Relaxed structures: Fm-3m RbBr(100) on F-43m AlP(100)

5 cells of RbBr(100) on 8 of AlP(100), with [031] along [001]; the film is strained by +0.8% and +0.8% in the plane and +0.1% along its normal. The learned potential PET-MAD placed the film on the substrate, for up to three pairs of terminations. DFT then relaxed up to 6 Å on each side of the interface, with the rest of the substrate held and the rest of the film rigid, and the same atoms of each slab alone.

The interface (56 Al, 30 Br, 56 P and 30 Rb atoms), relaxed in r2SCAN+rVV10:
172
Lattice="7.7267 7.7267 0 -7.7267 7.7267 0 0 0 50.4" pbc="T T F"
Al 1.935 1.935 6.744
P -1.929 3.616 6.716
P 1.932 4.116 6.716
Al -1.928 5.798 6.744
Al 5.799 5.798 6.744
P -5.792 7.479 6.716
P 1.934 7.479 6.716
P -1.931 7.98 6.716
P 5.796 7.98 6.716
Al 1.935 9.661 6.744
P -1.929 11.343 6.716
P 1.932 11.843 6.716
Al 0.001 0 8.124
Al -3.862 3.863 8.124
Al 0 3.86 8.126
Al 3.865 3.863 8.124
Al -3.864 7.724 8.126
Al 0.001 7.727 8.124
Al 3.863 7.724 8.126
Al 0 11.587 8.126
P 0.017 1.929 9.517
P -3.846 5.792 9.517
P -0.017 5.794 9.514
P 3.881 5.792 9.517
P -3.88 9.657 9.514
P 0.017 9.656 9.517
P 3.847 9.657 9.514
P -0.017 13.521 9.514
Al -1.932 1.931 10.866
Al -5.795 5.794 10.866
Al -1.929 5.796 10.891
Al 1.932 5.794 10.866
Al -5.792 9.659 10.891
Al -1.932 9.657 10.866
Al 1.934 9.659 10.891
Al -1.929 13.522 10.891
P -1.932 3.863 12.243
P 1.932 3.863 12.243
P -5.795 7.727 12.243
P -1.932 7.727 12.243
P 1.932 7.727 12.243
P 5.795 7.727 12.243
P -1.932 11.59 12.243
P 1.932 11.59 12.243
Al 0 0 13.609
Al -3.863 3.863 13.609
Al 0 3.863 13.609
Al 3.863 3.863 13.609
Al -3.863 7.727 13.609
Al 0 7.727 13.609
Al 3.863 7.727 13.609
Al 0 11.59 13.609
P 0 1.932 14.975
P -3.863 5.795 14.975
P 0 5.795 14.975
P 3.863 5.795 14.975
P -3.863 9.658 14.975
P 0 9.658 14.975
P 3.863 9.658 14.975
P 0 13.522 14.975
Al -1.932 1.932 16.341
Al 1.932 1.932 16.341
Al -5.795 5.795 16.341
Al -1.932 5.795 16.341
Al 1.932 5.795 16.341
Al 5.795 5.795 16.341
Al -1.932 9.658 16.341
Al 1.932 9.658 16.341
P -1.932 3.863 17.707
P 1.932 3.863 17.707
P -5.795 7.727 17.707
P -1.932 7.727 17.707
P 1.932 7.727 17.707
P 5.795 7.727 17.707
P -1.932 11.59 17.707
P 1.932 11.59 17.707
Al 3.863 7.721 19.048
Al 0 11.595 19.048
Al 0.003 0.004 19.088
Al -3.857 3.882 19.085
Al 0 3.866 19.071
Al -3.863 7.724 19.071
Al -0.006 7.708 19.085
Al -3.866 11.585 19.088
P 0.03 1.937 20.413
P -3.819 5.804 20.428
P -0.044 5.787 20.428
P -3.892 9.653 20.413
P 3.816 5.835 20.488
P 3.903 9.625 20.452
P -0.038 9.692 20.452
P 0.048 13.481 20.488
Al 1.933 1.931 21.839
Al 1.933 9.659 21.825
Al -1.831 1.964 21.853
Al -5.651 5.812 21.892
Al -1.931 5.794 21.882
Al 1.789 5.778 21.892
Al 5.795 5.795 21.865
Al -2.031 9.625 21.854
Al 3.863 7.721 22.38
Al 0.001 11.595 22.377
P 2.096 3.848 23.234
P -5.957 7.743 23.236
P 5.94 7.736 23.209
P 1.799 7.754 23.212
P -2.074 11.58 23.209
P 2.065 11.563 23.212
P -2.14 3.857 23.256
P -1.722 7.731 23.255
Al -0.021 3.539 23.951
Al -3.84 8.051 23.952
Rb 4.061 8.85 26.13
Rb -0.187 10.469 26.126
Br -0.118 2.713 26.221
Br -3.739 8.88 26.221
Rb 2.874 4.531 26.483
Rb -1.926 5.795 26.49
Rb -6.726 7.063 26.49
Br -1.925 13.522 26.746
Br 1.015 7.304 26.784
Br 2.858 12.017 26.782
Br 2.706 4.183 29.911
Br -1.911 5.785 29.929
Br -6.525 7.393 29.914
Br 4.314 8.892 29.875
Br -0.409 10.412 29.88
Rb -0.386 2.708 29.961
Rb 1.214 7.363 30.028
Rb -3.432 8.865 29.96
Rb 2.69 11.937 30.028
Rb -1.91 13.515 30.016
Br -0.353 2.689 33.377
Rb 2.738 4.235 33.377
Rb -1.898 5.78 33.377
Rb -6.534 7.325 33.377
Br 1.192 7.325 33.377
Br -3.443 8.871 33.377
Rb 4.283 8.871 33.377
Rb -0.353 10.416 33.377
Br 2.738 11.961 33.377
Br -1.898 13.507 33.377
Rb -0.353 2.689 36.809
Br 2.738 4.235 36.809
Br -1.898 5.78 36.809
Br -6.534 7.325 36.809
Rb 1.192 7.325 36.809
Rb -3.443 8.871 36.809
Br 4.283 8.871 36.809
Br -0.353 10.416 36.809
Rb 2.738 11.961 36.809
Rb -1.898 13.507 36.809
Br -0.358 2.69 40.243
Br 1.188 7.326 40.243
Br -3.449 8.871 40.243
Br 2.733 11.962 40.243
Br -1.903 13.507 40.243
Rb 2.75 4.244 40.251
Rb -1.886 5.789 40.251
Rb -6.522 7.334 40.251
Rb 4.295 8.88 40.251
Rb -0.341 10.425 40.251
Rb -0.352 2.69 43.666
Br 2.737 4.235 43.666
Br -1.899 5.78 43.666
Br -6.534 7.325 43.666
Rb 1.193 7.326 43.666
Rb -3.443 8.872 43.666
Br 4.283 8.871 43.666
Br -0.353 10.416 43.666
Rb 2.738 11.962 43.666
Rb -1.898 13.508 43.666

The strained slab of Fm-3m RbBr(100) alone (30 Br and 30 Rb atoms), relaxed in r2SCAN+rVV10:
60
Lattice="7.7267 7.7267 0 -7.7267 7.7267 0 0 0 30.24" pbc="T T F"
Rb -1.889 5.783 6.548
Br -3.441 8.877 6.546
Rb -0.35 10.42 6.547
Br 2.744 11.973 6.548
Br -0.348 2.699 6.564
Rb 2.747 4.236 6.559
Rb -6.534 7.332 6.558
Br 1.198 7.33 6.552
Rb 4.29 8.877 6.551
Br -1.896 13.515 6.56
Rb -0.336 2.687 9.97
Br 2.75 4.237 9.969
Br -1.882 5.776 9.965
Br -6.523 7.327 9.972
Rb 1.207 7.33 9.958
Rb -3.415 8.865 9.955
Br 4.3 8.876 9.968
Br -0.338 10.426 9.967
Rb 2.756 11.96 9.953
Rb -1.887 13.507 9.967
Br -0.342 2.682 13.405
Rb 2.749 4.227 13.405
Rb -1.887 5.773 13.405
Rb -6.523 7.318 13.405
Br 1.204 7.318 13.405
Br -3.432 8.863 13.405
Rb 4.294 8.863 13.405
Rb -0.342 10.409 13.405
Br 2.749 11.954 13.405
Br -1.887 13.499 13.405
Rb -0.342 2.682 16.837
Br 2.749 4.227 16.837
Br -1.887 5.773 16.837
Br -6.523 7.318 16.837
Rb 1.204 7.318 16.837
Rb -3.432 8.863 16.837
Br 4.294 8.863 16.837
Br -0.342 10.409 16.837
Rb 2.749 11.954 16.837
Rb -1.887 13.499 16.837
Br -0.347 2.683 20.271
Rb 2.761 4.236 20.279
Rb -1.875 5.782 20.279
Rb -6.511 7.327 20.279
Br 1.199 7.319 20.271
Br -3.438 8.864 20.271
Rb 4.306 8.872 20.279
Rb -0.33 10.418 20.279
Br 2.744 11.955 20.271
Br -1.892 13.5 20.271
Rb -0.341 2.683 23.694
Br 2.748 4.227 23.694
Br -1.887 5.773 23.694
Br -6.524 7.318 23.694
Rb 1.204 7.319 23.694
Rb -3.432 8.864 23.694
Br 4.294 8.863 23.694
Br -0.342 10.409 23.694
Rb 2.749 11.955 23.694
Rb -1.886 13.5 23.694

The interface (56 Al, 30 Br, 56 P and 30 Rb atoms), relaxed in r2SCAN+rVV10:
172
Lattice="7.7267 7.7267 0 -7.7267 7.7267 0 0 0 53.76" pbc="T T F"
P -1.93 3.85 6.908
P -5.793 7.714 6.908
P 1.934 7.714 6.908
P -1.929 11.577 6.908
Al -3.37 3.862 8.6
Al -0.495 3.865 8.604
Al -7.234 7.725 8.6
Al -4.359 7.729 8.604
Al 0.493 7.725 8.6
Al 3.368 7.729 8.604
Al -3.37 11.589 8.6
Al -0.495 11.592 8.604
P 0.002 1.931 9.872
P -3.861 5.794 9.872
P -0.004 5.797 9.875
P 3.865 5.794 9.872
P -3.867 9.661 9.875
P 0.002 9.658 9.872
P 3.86 9.661 9.875
P -0.003 13.524 9.875
Al 1.932 1.963 11.255
Al -1.931 5.826 11.255
Al 1.933 5.763 11.25
Al 5.795 5.826 11.255
Al -1.93 9.626 11.25
Al 5.796 9.626 11.25
Al 1.932 9.689 11.255
Al 1.933 13.489 11.25
P -1.931 3.861 12.591
P 1.931 3.864 12.63
P -5.794 7.724 12.591
P -1.932 7.727 12.63
P 1.932 7.724 12.591
P 5.795 7.727 12.63
P -1.931 11.587 12.591
P 1.931 11.59 12.63
Al 0 0 13.972
Al -3.863 3.863 13.972
Al 0 3.863 13.972
Al 3.863 3.863 13.972
Al -3.863 7.727 13.972
Al 0 7.727 13.972
Al 3.863 7.727 13.972
Al 0 11.59 13.972
P 0 1.932 15.338
P -3.863 5.795 15.338
P 0 5.795 15.338
P 3.863 5.795 15.338
P -3.863 9.658 15.338
P 0 9.658 15.338
P 3.863 9.658 15.338
P 0 13.522 15.338
Al -1.932 1.932 16.704
Al 1.932 1.932 16.704
Al -5.795 5.795 16.704
Al -1.932 5.795 16.704
Al 1.932 5.795 16.704
Al 5.795 5.795 16.704
Al -1.932 9.658 16.704
Al 1.932 9.658 16.704
P -1.932 3.863 18.07
P 1.932 3.863 18.07
P -5.795 7.727 18.07
P -1.932 7.727 18.07
P 1.932 7.727 18.07
P 5.795 7.727 18.07
P -1.932 11.59 18.07
P 1.932 11.59 18.07
Al 0 0 19.436
Al -3.863 3.863 19.436
Al 0 3.863 19.436
Al 3.863 3.863 19.436
Al -3.863 7.727 19.436
Al 0 7.727 19.436
Al 3.863 7.727 19.436
Al 0 11.59 19.436
P 0.009 1.937 20.814
P -3.864 5.799 20.819
P -0.002 5.794 20.8
P 3.852 5.79 20.814
P -3.868 9.658 20.8
P 0.005 9.654 20.814
P 3.864 9.659 20.793
P 0 13.522 20.791
Al -1.945 1.945 22.162
Al -1.913 5.801 22.183
Al 1.906 5.785 22.183
Al -1.948 9.648 22.169
Al -5.775 9.662 22.189
Al 1.956 9.655 22.178
Al -1.917 13.512 22.158
Al 1.907 13.53 22.177
P 5.792 7.729 23.514
P -1.932 11.578 23.543
P 1.925 11.594 23.549
P -1.934 3.869 23.564
P 1.927 3.862 23.602
P -5.815 7.734 23.577
P -1.931 7.731 23.578
P 1.942 7.715 23.569
Al -0.043 0.465 24.849
Al 3.891 4.349 24.848
Al -3.877 4.38 24.827
Al -3.877 7.201 24.833
Al 3.897 7.256 24.833
Al 0.012 8.24 24.835
Al -0.002 11.093 24.83
Al -0.025 3.36 24.864
P -0.219 1.91 26.524
P -3.96 5.787 26.535
P 4.187 5.811 26.481
P 0.122 9.661 26.517
Br -0.111 4.179 29.614
Rb -1.648 7.25 29.561
Br 6.098 7.208 29.644
Rb -6.292 8.784 29.633
Br -3.223 10.3 29.555
Rb 4.575 10.296 29.586
Rb -0.139 11.83 29.617
Br -4.748 5.659 29.714
Rb 2.973 5.668 29.735
Br 1.471 8.763 29.706
Rb -0.102 4.132 33.043
Br -1.641 7.219 33.022
Rb -3.184 10.295 33.024
Br 4.548 10.303 33.032
Br -0.1 11.846 33.042
Rb -4.729 5.666 33.089
Br 3.002 5.66 33.098
Rb 6.093 7.215 33.052
Br -6.274 8.767 33.051
Rb 1.454 8.761 33.077
Br -0.093 4.12 36.475
Br -4.729 5.666 36.475
Rb 2.997 5.665 36.475
Rb -1.639 7.211 36.475
Br 6.088 7.211 36.475
Rb -6.275 8.756 36.475
Br 1.452 8.756 36.475
Br -3.184 10.302 36.475
Rb 4.543 10.302 36.475
Rb -0.093 11.847 36.475
Rb -0.093 4.12 39.907
Rb -4.729 5.666 39.907
Br 2.997 5.665 39.907
Br -1.639 7.211 39.907
Rb 6.088 7.211 39.907
Br -6.275 8.756 39.907
Rb 1.452 8.756 39.907
Rb -3.184 10.302 39.907
Br 4.543 10.302 39.907
Br -0.093 11.847 39.907
Br -0.098 4.121 43.342
Br -4.734 5.666 43.342
Rb 3.009 5.675 43.349
Rb -1.627 7.22 43.349
Br 6.083 7.212 43.342
Rb -6.263 8.765 43.349
Br 1.447 8.757 43.342
Br -3.189 10.302 43.342
Rb 4.554 10.311 43.349
Rb -0.081 11.856 43.349
Rb -0.093 4.121 46.764
Rb -4.729 5.667 46.764
Br 2.997 5.666 46.764
Br -1.639 7.211 46.764
Rb 6.089 7.212 46.764
Br -6.275 8.756 46.764
Rb 1.453 8.757 46.764
Rb -3.183 10.303 46.764
Br 4.542 10.302 46.764
Br -0.094 11.847 46.764
